Relaxed structures: P-31m Ta2N(10-10) on Fd-3m Y2Ti2O7(100)

2 cells of Ta2N(10-10) on 1 of Y2Ti2O7(100), with [1-213] along [011]; the film is strained by +2.4% and −4.5% in the plane and +0.9% along its normal. The learned potential PET-MAD placed the film on the substrate, for up to three pairs of terminations. DFT then relaxed up to 6 Å on each side of the interface, with the rest of the substrate held and the rest of the film rigid, and the same atoms of each slab alone.

The interface (18 N, 56 O, 36 Ta, 16 Ti and 16 Y atoms), relaxed in r2SCAN+rVV10:
142
Lattice="7.1271 0 0 0 7.1271 0 0 0 50.4" pbc="T T F"
O 1.437 1.555 7.427
O 1.432 5.567 7.431
Ti 1.342 7.125 8.342
Y 1.88 3.56 8.353
O 6.942 0.001 9.474
O 0.252 3.563 9.682
O 2.249 1.294 9.757
O 2.248 5.834 9.76
O 3.549 3.562 10.173
Y 0.084 1.777 10.857
Y 0.085 5.354 10.855
Ti 3.37 1.833 11.034
Ti 3.372 5.287 11.031
O 3.602 0 11.806
O 5.123 2.097 11.992
O 5.124 5.031 11.991
O 0.037 -0.001 12.222
O 2.043 2.11 12.227
O 2.044 5.018 12.227
O 0.022 3.562 12.749
Ti 5.426 3.565 13.338
Y 5.338 0.001 13.363
Y 1.76 0 13.471
Ti 1.798 3.564 13.579
O 3.564 3.564 14.243
O 3.564 0 14.697
O 1.461 2.103 14.697
O 5.666 2.103 14.697
O 1.461 5.024 14.697
O 5.666 5.024 14.697
O 0 0 15.15
Ti 0 1.782 15.956
Y 3.564 1.782 15.956
Ti 0 5.345 15.956
Y 3.564 5.345 15.956
O 0 3.564 16.763
O 1.461 1.461 17.216
O 5.666 1.461 17.216
O 3.564 3.564 17.216
O 1.461 5.666 17.216
O 5.666 5.666 17.216
O 3.564 0 17.67
Ti 1.782 0 18.476
Ti 5.345 0 18.476
Y 1.782 3.564 18.476
Y 5.345 3.564 18.476
O 0 0 19.282
O 2.103 1.461 19.736
O 5.024 1.461 19.736
O 0 3.564 19.736
O 2.103 5.666 19.736
O 5.024 5.666 19.736
O 3.564 3.564 20.19
Y 0 1.782 20.996
Ti 3.564 1.782 20.996
Y 0 5.345 20.996
Ti 3.564 5.345 20.996
O 3.564 0 21.802
O 0 0 22.256
O 2.103 2.103 22.256
O 5.024 2.103 22.256
O 2.103 5.024 22.256
O 5.024 5.024 22.256
O 0 3.564 22.71
Ti 5.33 3.559 23.405
Y 5.303 0.011 23.462
Y 1.789 0.053 23.574
Ti 1.815 3.569 23.558
O 3.57 3.605 24.109
O 3.603 0.022 24.736
O 5.592 2.076 24.753
O 5.611 5.033 24.771
O 1.521 5.032 24.924
O 1.584 2.043 24.953
O 0.031 7.1 25.176
Ti 6.986 1.791 25.869
Y 3.574 5.238 25.915
Ti 6.956 5.293 25.96
Y 3.686 1.625 26.307
O 0.078 3.527 26.668
O 4.006 3.57 27.03
O 5.937 1.295 27.285
O 5.973 5.68 27.453
O 3.556 6.812 27.469
Y 5.651 3.455 28.38
Ti 4.984 7.065 28.654
O 4.142 1.783 28.829
O 6.929 0.124 29.442
N 0.178 3.513 30.545
Ta 3.527 1.937 30.639
N 3.821 7.029 30.592
Ta 0.545 1.481 30.706
Ta 7.001 5.559 30.66
Ta 4.246 5.111 30.907
Ta 5.812 3.148 32.123
Ta 1.65 3.8 32.14
N 0.176 7.07 32.125
Ta 5.226 0.244 32.25
N 3.695 3.467 32.176
Ta 2.286 6.788 32.155
Ta 0.459 1.417 33.699
Ta 3.43 2.043 33.73
N 0.177 3.515 33.73
Ta 7.035 5.607 33.696
Ta 3.979 4.952 33.758
N 3.744 7.066 33.77
N 1.94 1.723 35.242
Ta 5.778 3.177 35.22
N 5.521 5.283 35.234
Ta 5.248 0.257 35.258
Ta 1.673 3.825 35.253
Ta 2.202 6.748 35.254
Ta 0.471 1.442 36.801
N 5.511 1.723 36.799
Ta 3.425 2.001 36.798
Ta 4.035 5.005 36.801
N 1.948 5.287 36.799
Ta 6.988 5.564 36.798
Ta 5.232 0.259 38.327
Ta 5.788 3.182 38.331
Ta 1.668 3.823 38.327
Ta 2.225 6.746 38.331
N 1.948 1.721 38.36
N 5.511 5.285 38.36
Ta 0.447 1.387 39.881
Ta 3.445 2.049 39.881
N 0.167 3.501 39.851
Ta 4.01 4.95 39.881
Ta 7.008 5.612 39.881
N 3.731 7.064 39.851
Ta 5.221 0.225 41.401
Ta 5.797 3.214 41.4
Ta 1.657 3.789 41.401
Ta 2.233 6.777 41.4
N 3.728 3.505 41.474
N 0.165 7.069 41.474
Ta 0.561 1.572 42.819
Ta 3.349 1.874 42.818
Ta 4.124 5.135 42.819
Ta 6.912 5.438 42.818
N 0.162 3.502 42.968
N 3.726 7.066 42.968

The strained slab of P-31m Ta2N(10-10) alone (18 N and 36 Ta atoms), relaxed in r2SCAN+rVV10:
54
Lattice="7.1271 0 0 0 7.1271 0 0 0 25.6" pbc="T T F"
N 0.16 3.485 6.64
N 3.723 7.048 6.64
Ta 0.507 1.568 6.792
Ta 3.377 1.837 6.79
Ta 4.072 5.132 6.792
Ta 6.941 5.401 6.79
N 3.724 3.485 8.105
N 0.16 7.048 8.105
Ta 5.216 0.202 8.173
Ta 5.795 3.203 8.174
Ta 1.653 3.765 8.173
Ta 2.231 6.766 8.173
Ta 0.444 1.386 9.703
Ta 3.441 2.019 9.703
Ta 4.007 4.95 9.703
Ta 7.004 5.582 9.703
N 0.16 3.484 9.758
N 3.723 7.048 9.758
N 1.942 1.703 11.242
N 5.505 5.266 11.242
Ta 5.234 0.238 11.255
Ta 5.778 3.167 11.256
Ta 1.671 3.802 11.255
Ta 2.214 6.731 11.256
Ta 0.465 1.423 12.804
N 5.505 1.704 12.802
Ta 3.419 1.982 12.801
Ta 4.029 4.987 12.804
N 1.942 5.268 12.802
Ta 6.982 5.546 12.801
Ta 5.226 0.24 14.33
Ta 5.782 3.163 14.334
Ta 1.663 3.804 14.33
Ta 2.219 6.727 14.334
N 1.942 1.702 14.363
N 5.505 5.266 14.363
Ta 0.441 1.368 15.884
Ta 3.439 2.03 15.884
N 0.161 3.482 15.855
Ta 4.004 4.931 15.884
Ta 7.003 5.594 15.884
N 3.725 7.046 15.855
Ta 5.215 0.206 17.404
Ta 5.791 3.195 17.404
Ta 1.651 3.77 17.404
Ta 2.228 6.758 17.404
N 3.723 3.486 17.477
N 0.159 7.05 17.477
Ta 0.555 1.553 18.822
Ta 3.343 1.856 18.821
Ta 4.119 5.117 18.822
Ta 6.907 5.419 18.821
N 0.157 3.483 18.971
N 3.72 7.047 18.971

The interface (18 N, 56 O, 36 Ta, 16 Ti and 16 Y atoms), relaxed in r2SCAN+rVV10:
142
Lattice="7.1271 0 0 0 7.1271 0 0 0 50.4" pbc="T T F"
O 1.925 5.839 7.692
Y 2.168 3.989 8.946
Ti 1.789 7.102 8.947
O 2.769 1.557 9.431
O 0.155 0.417 9.558
O 0.303 3.689 9.855
O 4.84 6.044 9.994
O 2.008 5.826 10.224
O 3.584 3.689 10.584
Y 6.817 5.609 10.828
Ti 3.458 1.916 11.216
Y 7.096 2.03 11.225
Ti 3.726 5.542 11.266
O 3.562 0.151 12.13
O 5.071 2.2 12.204
O 2.003 2.161 12.252
O 7.112 0.076 12.38
O 5.132 5.122 12.451
O 2.234 5.06 12.6
O 7.118 3.546 13.016
Y 5.387 0.023 13.72
Ti 5.38 3.6 13.727
Ti 1.793 3.687 13.702
Y 1.768 7.095 13.662
O 3.564 3.564 14.506
O 3.564 0 14.96
O 1.461 2.103 14.96
O 5.666 2.103 14.96
O 1.461 5.024 14.96
O 5.666 5.024 14.96
O 0 0 15.414
Ti 0 1.782 16.22
Y 3.564 1.782 16.22
Ti 0 5.345 16.22
Y 3.564 5.345 16.22
O 0 3.564 17.026
O 1.461 1.461 17.48
O 5.666 1.461 17.48
O 3.564 3.564 17.48
O 1.461 5.666 17.48
O 5.666 5.666 17.48
O 3.564 0 17.934
Ti 1.782 0 18.74
Ti 5.345 0 18.74
Y 1.782 3.564 18.74
Y 5.345 3.564 18.74
O 0 0 19.546
O 2.103 1.461 20
O 5.024 1.461 20
O 0 3.564 20
O 2.103 5.666 20
O 5.024 5.666 20
O 3.564 3.564 20.453
Y 0 1.782 21.259
Ti 3.564 1.782 21.259
Y 0 5.345 21.259
Ti 3.564 5.345 21.259
O 3.564 0 22.066
O 0 0 22.519
O 2.103 2.103 22.519
O 5.024 2.103 22.519
O 2.103 5.024 22.519
O 5.024 5.024 22.519
O 0 3.564 22.973
Y 1.838 0.007 23.707
Ti 1.766 3.501 23.75
Ti 5.341 3.449 23.787
Y 5.382 7.122 23.885
O 3.556 3.522 24.555
O 5.702 2.076 24.939
O 1.453 2.069 24.979
O 3.518 7.036 25.068
O 1.55 4.927 25.237
O 5.593 5.065 25.243
O 0.141 7.022 25.258
Y 3.55 5.146 26.25
Ti 0.042 5.356 26.197
Ti 0.104 1.63 26.343
Y 3.414 1.765 26.296
O 7.067 3.498 26.836
O 5.492 0.653 27.003
O 1.45 1.196 27.406
O 3.945 3.399 27.512
O 7.105 5.832 28.124
O 4.081 5.877 28.397
Y 5.763 4.013 28.531
Ti 5.616 7.103 28.711
O 5.79 1.897 29.106
Ta 0.21 1.721 30.431
Ta 4.155 2.232 30.442
Ta 3.631 5.468 30.359
N 5.724 5.612 30.36
Ta 0.618 6.021 30.354
N 2.177 2.08 30.455
Ta 2.468 0.565 31.905
N 5.755 2.049 31.863
Ta 1.87 3.586 31.865
Ta 5.996 4.145 31.859
N 2.127 5.645 31.874
Ta 5.456 7.095 31.896
Ta 0.066 1.805 33.438
Ta 4.265 2.35 33.421
Ta 3.616 5.358 33.442
Ta 0.689 5.9 33.445
N 2.16 2.087 33.479
N 5.718 5.618 33.46
N 3.941 3.853 34.949
Ta 5.409 0.029 34.954
N 0.385 0.285 34.952
Ta 2.483 0.555 34.958
Ta 1.839 3.589 34.963
Ta 6.04 4.109 34.96
N 3.944 0.287 36.511
Ta 0.099 1.764 36.513
Ta 4.222 2.374 36.51
N 0.38 3.851 36.511
Ta 3.663 5.327 36.513
Ta 0.658 5.937 36.51
Ta 5.403 0.01 38.043
Ta 2.48 0.566 38.039
Ta 1.839 3.574 38.043
Ta 6.043 4.13 38.039
N 0.379 0.287 38.072
N 3.942 3.851 38.072
Ta 0.044 1.788 39.593
N 2.158 2.068 39.564
Ta 4.27 2.353 39.593
Ta 3.608 5.352 39.593
N 5.722 5.631 39.564
Ta 0.706 5.917 39.593
Ta 5.435 0.001 41.113
Ta 2.446 0.578 41.113
Ta 1.871 3.565 41.113
Ta 6.01 4.141 41.113
N 5.726 2.07 41.186
N 2.162 5.633 41.186
Ta 0.229 1.674 42.531
Ta 4.095 2.45 42.53
Ta 3.793 5.238 42.531
Ta 0.532 6.013 42.53
N 2.16 2.072 42.68
N 5.723 5.636 42.68
